Relaxed surfaces of LaNd2Ir6 (Imma)

Miller indices refer to the conventional cell with roughly a = 5.4 Å, b = 5.4 Å, c = 23.0 Å. A slab's termination, or an adsorbate's site, needn't be the most stable one. Unless it was free, the lattice is the bulk crystal's, which may come from another functional.

A (001) slab (24 Ir, 4 La and 8 Nd atoms), relaxed in RPBE:
36
Lattice="5.4822 0 0 0 10.9671 0 0 0 27.267" pbc="T T F"
Ir 0.02 10.96 8.079
Ir 2.721 10.96 8.079
La 1.371 2.593 8.545
La 1.371 8.371 8.55
Ir 4.112 1.425 9.829
Ir 4.112 9.537 9.84
Ir 4.112 4.205 9.896
Ir 4.112 6.767 9.909
Nd 1.371 0 10.78
Nd 1.371 5.486 10.756
Ir 0.058 2.753 11.632
Ir 2.683 2.753 11.632
Ir 0.058 8.218 11.655
Ir 2.683 8.218 11.655
Nd 4.112 0.004 12.679
Nd 4.112 5.481 12.697
Ir 1.371 1.397 13.633
Ir 1.371 4.113 13.633
Ir 1.371 6.828 13.634
Ir 1.371 9.596 13.633
Nd 4.112 2.745 14.57
Nd 4.112 8.222 14.588
Ir 0.058 0.007 15.612
Ir 2.683 0.007 15.612
Ir 0.058 5.472 15.635
Ir 2.683 5.472 15.635
Nd 1.371 2.74 16.511
Nd 1.371 8.226 16.487
Ir 4.112 1.458 17.358
Ir 4.112 4.02 17.371
Ir 4.112 6.8 17.438
Ir 4.112 9.656 17.427
La 1.371 5.632 18.722
La 1.371 10.822 18.717
Ir 0.02 8.232 19.188
Ir 2.721 8.232 19.188

A (001) slab with N added as an adsorbate (48 Ir, 8 La, 1 N and 16 Nd atoms), relaxed in RPBE with the first 40 atoms held:
73
Lattice="10.9644 0 0 0 10.9671 0 0 0 27.267" pbc="T T F"
Ir 0.02 10.96 6.829
Ir 2.721 10.96 6.829
Ir 5.502 10.96 6.829
Ir 8.203 10.96 6.829
La 1.371 2.593 7.295
La 6.853 2.593 7.295
La 1.371 8.371 7.3
La 6.853 8.371 7.3
Ir 4.112 1.425 8.579
Ir 9.594 1.425 8.579
Ir 4.112 4.205 8.646
Ir 9.594 4.205 8.646
Ir 4.112 9.537 8.59
Ir 9.594 9.537 8.59
Ir 4.112 6.767 8.659
Ir 9.594 6.767 8.659
Nd 1.371 0 9.53
Nd 6.853 0 9.53
Nd 1.371 5.486 9.506
Nd 6.853 5.486 9.506
Ir 0.058 2.753 10.382
Ir 2.683 2.753 10.382
Ir 5.54 2.753 10.382
Ir 8.165 2.753 10.382
Ir 0.058 8.218 10.405
Ir 2.683 8.218 10.405
Ir 5.54 8.218 10.405
Ir 8.165 8.218 10.405
Nd 4.112 0.004 11.429
Nd 9.594 0.004 11.429
Nd 4.112 5.481 11.447
Nd 9.594 5.481 11.447
Ir 1.371 1.397 12.383
Ir 6.853 1.397 12.383
Ir 1.371 4.113 12.383
Ir 6.853 4.113 12.383
Ir 1.371 6.828 12.384
Ir 6.853 6.828 12.384
Ir 1.371 9.596 12.383
Ir 6.853 9.596 12.383
Nd 4.089 2.744 13.307
Nd 9.562 2.744 13.329
Nd 4.121 8.222 13.326
Nd 9.592 8.221 13.338
Ir 2.698 0.007 14.343
Ir 0.064 10.96 14.347
Ir 5.54 0.014 14.367
Ir 8.179 0.002 14.361
Ir 0.066 5.479 14.374
Ir 2.695 5.475 14.369
Ir 5.54 5.464 14.392
Ir 8.176 5.484 14.386
Nd 1.313 2.738 15.247
Nd 1.374 8.225 15.229
Nd 6.873 8.226 15.248
Nd 6.782 2.741 15.289
Ir 4.079 1.456 16.118
Ir 4.078 4.022 16.132
Ir 9.5 1.326 16.209
Ir 9.497 4.155 16.223
Ir 4.117 6.823 16.178
Ir 9.607 6.773 16.225
Ir 4.116 9.63 16.165
Ir 9.607 9.679 16.213
N 8.59 2.737 17.126
La 1.474 5.64 17.466
La 6.729 5.615 17.492
La 1.484 10.813 17.459
La 6.72 10.843 17.48
Ir 0.026 8.231 17.921
Ir 8.201 8.229 17.917
Ir 2.724 8.231 17.965
Ir 5.509 8.233 17.967

A (001) slab with N added as an adsorbate (48 Ir, 8 La, 1 N and 16 Nd atoms), relaxed in RPBE with the first 40 atoms held:
73
Lattice="10.9644 0 0 0 10.9671 0 0 0 27.267" pbc="T T F"
Ir 0.02 10.96 6.829
Ir 2.721 10.96 6.829
Ir 5.502 10.96 6.829
Ir 8.203 10.96 6.829
La 1.371 2.593 7.295
La 6.853 2.593 7.295
La 1.371 8.371 7.3
La 6.853 8.371 7.3
Ir 4.112 1.425 8.579
Ir 9.594 1.425 8.579
Ir 4.112 4.205 8.646
Ir 9.594 4.205 8.646
Ir 4.112 9.537 8.59
Ir 9.594 9.537 8.59
Ir 4.112 6.767 8.659
Ir 9.594 6.767 8.659
Nd 1.371 0 9.53
Nd 6.853 0 9.53
Nd 1.371 5.486 9.506
Nd 6.853 5.486 9.506
Ir 0.058 2.753 10.382
Ir 2.683 2.753 10.382
Ir 5.54 2.753 10.382
Ir 8.165 2.753 10.382
Ir 0.058 8.218 10.405
Ir 2.683 8.218 10.405
Ir 5.54 8.218 10.405
Ir 8.165 8.218 10.405
Nd 4.112 0.004 11.429
Nd 9.594 0.004 11.429
Nd 4.112 5.481 11.447
Nd 9.594 5.481 11.447
Ir 1.371 1.397 12.383
Ir 6.853 1.397 12.383
Ir 1.371 4.113 12.383
Ir 6.853 4.113 12.383
Ir 1.371 6.828 12.384
Ir 6.853 6.828 12.384
Ir 1.371 9.596 12.383
Ir 6.853 9.596 12.383
Nd 4.123 2.739 13.308
Nd 9.582 2.739 13.308
Nd 4.103 8.225 13.351
Nd 9.602 8.225 13.351
Ir 0.047 0.007 14.35
Ir 2.694 0.007 14.35
Ir 0.04 5.487 14.355
Ir 2.701 5.487 14.355
Ir 5.527 5.467 14.384
Ir 8.179 5.467 14.384
Ir 5.533 10.959 14.363
Ir 8.172 10.959 14.363
Nd 6.853 2.724 15.25
Nd 1.371 2.759 15.185
Nd 6.853 8.205 15.249
Nd 1.371 8.268 15.296
Ir 4.096 1.455 16.109
Ir 9.61 1.455 16.109
Ir 4.091 4.011 16.115
Ir 9.614 4.011 16.115
Ir 4.093 6.754 16.244
Ir 9.613 6.754 16.244
Ir 4.115 9.671 16.211
Ir 9.59 9.671 16.211
La 1.371 5.555 17.371
La 6.853 10.847 17.449
La 1.371 0.077 17.482
La 6.853 5.58 17.459
Ir 5.528 8.226 17.947
Ir 8.177 8.226 17.947
Ir 2.866 8.283 18.039
Ir 10.84 8.283 18.039
N 1.371 9.061 18.909

A (001) slab with O added as an adsorbate (48 Ir, 8 La, 16 Nd and 1 O atoms), relaxed in RPBE with the first 40 atoms held:
73
Lattice="10.9644 0 0 0 10.9671 0 0 0 27.267" pbc="T T F"
Ir 0.02 10.96 6.829
Ir 2.721 10.96 6.829
Ir 5.502 10.96 6.829
Ir 8.203 10.96 6.829
La 1.371 2.593 7.295
La 6.853 2.593 7.295
La 1.371 8.371 7.3
La 6.853 8.371 7.3
Ir 4.112 1.425 8.579
Ir 9.594 1.425 8.579
Ir 4.112 4.205 8.646
Ir 9.594 4.205 8.646
Ir 4.112 9.537 8.59
Ir 9.594 9.537 8.59
Ir 4.112 6.767 8.659
Ir 9.594 6.767 8.659
Nd 1.371 0 9.53
Nd 6.853 0 9.53
Nd 1.371 5.486 9.506
Nd 6.853 5.486 9.506
Ir 0.058 2.753 10.382
Ir 2.683 2.753 10.382
Ir 5.54 2.753 10.382
Ir 8.165 2.753 10.382
Ir 0.058 8.218 10.405
Ir 2.683 8.218 10.405
Ir 5.54 8.218 10.405
Ir 8.165 8.218 10.405
Nd 4.112 0.004 11.429
Nd 9.594 0.004 11.429
Nd 4.112 5.481 11.447
Nd 9.594 5.481 11.447
Ir 1.371 1.397 12.383
Ir 6.853 1.397 12.383
Ir 1.371 4.113 12.383
Ir 6.853 4.113 12.383
Ir 1.371 6.828 12.384
Ir 6.853 6.828 12.384
Ir 1.371 9.596 12.383
Ir 6.853 9.596 12.383
Nd 4.083 2.742 13.317
Nd 9.623 2.742 13.317
Nd 4.102 8.225 13.351
Nd 9.603 8.225 13.351
Ir 5.539 10.961 14.34
Ir 8.166 10.961 14.34
Ir 0.056 0.011 14.382
Ir 2.685 0.011 14.382
Ir 0.066 5.473 14.398
Ir 2.675 5.473 14.398
Ir 5.541 5.489 14.356
Ir 8.164 5.489 14.356
Nd 6.853 2.734 15.203
Nd 6.853 8.224 15.246
Nd 1.371 8.274 15.318
Nd 1.371 2.719 15.384
Ir 4.219 1.445 16.088
Ir 9.487 1.445 16.088
Ir 4.204 4.019 16.089
Ir 9.501 4.019 16.089
Ir 4.1 6.767 16.207
Ir 9.606 6.767 16.207
Ir 4.091 9.657 16.207
Ir 9.614 9.657 16.207
La 1.371 5.475 17.486
La 6.853 5.603 17.466
La 6.853 10.836 17.459
O 1.371 2.288 17.641
La 1.371 0.14 17.662
Ir 0.051 8.147 17.941
Ir 2.69 8.147 17.941
Ir 5.508 8.22 17.938
Ir 8.197 8.22 17.938

A (001) slab with O added as an adsorbate (48 Ir, 8 La, 16 Nd and 1 O atoms), relaxed in RPBE with the first 40 atoms held:
73
Lattice="10.9644 0 0 0 10.9671 0 0 0 27.267" pbc="T T F"
Ir 0.02 10.96 6.829
Ir 2.721 10.96 6.829
Ir 5.502 10.96 6.829
Ir 8.203 10.96 6.829
La 1.371 2.593 7.295
La 6.853 2.593 7.295
La 1.371 8.371 7.3
La 6.853 8.371 7.3
Ir 4.112 1.425 8.579
Ir 9.594 1.425 8.579
Ir 4.112 4.205 8.646
Ir 9.594 4.205 8.646
Ir 4.112 9.537 8.59
Ir 9.594 9.537 8.59
Ir 4.112 6.767 8.659
Ir 9.594 6.767 8.659
Nd 1.371 0 9.53
Nd 6.853 0 9.53
Nd 1.371 5.486 9.506
Nd 6.853 5.486 9.506
Ir 0.058 2.753 10.382
Ir 2.683 2.753 10.382
Ir 5.54 2.753 10.382
Ir 8.165 2.753 10.382
Ir 0.058 8.218 10.405
Ir 2.683 8.218 10.405
Ir 5.54 8.218 10.405
Ir 8.165 8.218 10.405
Nd 4.112 0.004 11.429
Nd 9.594 0.004 11.429
Nd 4.112 5.481 11.447
Nd 9.594 5.481 11.447
Ir 1.371 1.397 12.383
Ir 6.853 1.397 12.383
Ir 1.371 4.113 12.383
Ir 6.853 4.113 12.383
Ir 1.371 6.828 12.384
Ir 6.853 6.828 12.384
Ir 1.371 9.596 12.383
Ir 6.853 9.596 12.383
Nd 4.116 2.738 13.315
Nd 9.589 2.738 13.315
Nd 4.1 8.216 13.351
Nd 9.606 8.217 13.352
Ir 0.051 0.016 14.356
Ir 2.692 0.015 14.353
Ir 5.53 5.444 14.369
Ir 8.176 5.445 14.37
Ir 0.049 5.487 14.371
Ir 2.692 5.487 14.371
Ir 5.539 10.958 14.357
Ir 8.163 10.957 14.359
Nd 1.37 2.756 15.229
Nd 6.853 8.194 15.239
Nd 6.852 2.711 15.267
Nd 1.37 8.289 15.296
Ir 4.111 1.459 16.102
Ir 9.592 1.459 16.101
Ir 4.095 4.02 16.118
Ir 9.611 4.021 16.118
Ir 4.093 6.769 16.231
Ir 9.614 6.771 16.233
Ir 4.121 9.655 16.179
Ir 9.585 9.658 16.181
La 1.37 5.646 17.419
La 6.854 5.611 17.472
La 6.838 10.794 17.469
La 1.395 0.014 17.589
Ir 5.504 8.211 17.939
Ir 8.204 8.214 17.939
Ir 2.819 8.316 18.004
Ir 10.893 8.321 18.004
O 1.377 9.291 19.118

A (001) slab (48 Ir, 8 La and 16 Nd atoms), relaxed in RPBE with the first 40 atoms held:
72
Lattice="10.9644 0 0 0 10.9671 0 0 0 27.267" pbc="T T F"
Ir 0.02 10.96 6.829
Ir 2.721 10.96 6.829
Ir 5.502 10.96 6.829
Ir 8.203 10.96 6.829
La 1.371 2.593 7.295
La 6.853 2.593 7.295
La 1.371 8.371 7.3
La 6.853 8.371 7.3
Ir 4.112 1.425 8.579
Ir 9.594 1.425 8.579
Ir 4.112 4.205 8.646
Ir 9.594 4.205 8.646
Ir 4.112 9.537 8.59
Ir 9.594 9.537 8.59
Ir 4.112 6.767 8.659
Ir 9.594 6.767 8.659
Nd 1.371 0 9.53
Nd 6.853 0 9.53
Nd 1.371 5.486 9.506
Nd 6.853 5.486 9.506
Ir 0.058 2.753 10.382
Ir 2.683 2.753 10.382
Ir 5.54 2.753 10.382
Ir 8.165 2.753 10.382
Ir 0.058 8.218 10.405
Ir 2.683 8.218 10.405
Ir 5.54 8.218 10.405
Ir 8.165 8.218 10.405
Nd 4.112 0.004 11.429
Nd 9.594 0.004 11.429
Nd 4.112 5.481 11.447
Nd 9.594 5.481 11.447
Ir 1.371 1.397 12.383
Ir 6.853 1.397 12.383
Ir 1.371 4.113 12.383
Ir 6.853 4.113 12.383
Ir 1.371 6.828 12.384
Ir 6.853 6.828 12.384
Ir 1.371 9.596 12.383
Ir 6.853 9.596 12.383
Nd 4.111 2.744 13.318
Nd 9.594 2.744 13.318
Nd 4.11 8.222 13.343
Nd 9.595 8.222 13.343
Ir 0.057 0.007 14.361
Ir 2.684 0.007 14.361
Ir 5.538 0.004 14.361
Ir 8.167 0.004 14.361
Ir 0.058 5.474 14.386
Ir 2.683 5.474 14.386
Ir 5.54 5.472 14.385
Ir 8.166 5.472 14.385
Nd 1.371 8.228 15.235
Nd 6.853 8.224 15.235
Nd 1.371 2.738 15.252
Nd 6.853 2.738 15.252
Ir 4.109 1.457 16.109
Ir 9.596 1.457 16.109
Ir 4.113 4.017 16.122
Ir 9.592 4.017 16.122
Ir 4.11 6.799 16.193
Ir 9.595 6.799 16.193
Ir 4.11 9.651 16.179
Ir 9.595 9.651 16.179
La 1.371 5.614 17.456
La 6.853 5.615 17.459
La 1.371 10.833 17.452
La 6.853 10.836 17.45
Ir 0.024 8.231 17.94
Ir 2.717 8.231 17.94
Ir 5.506 8.231 17.939
Ir 8.2 8.231 17.939
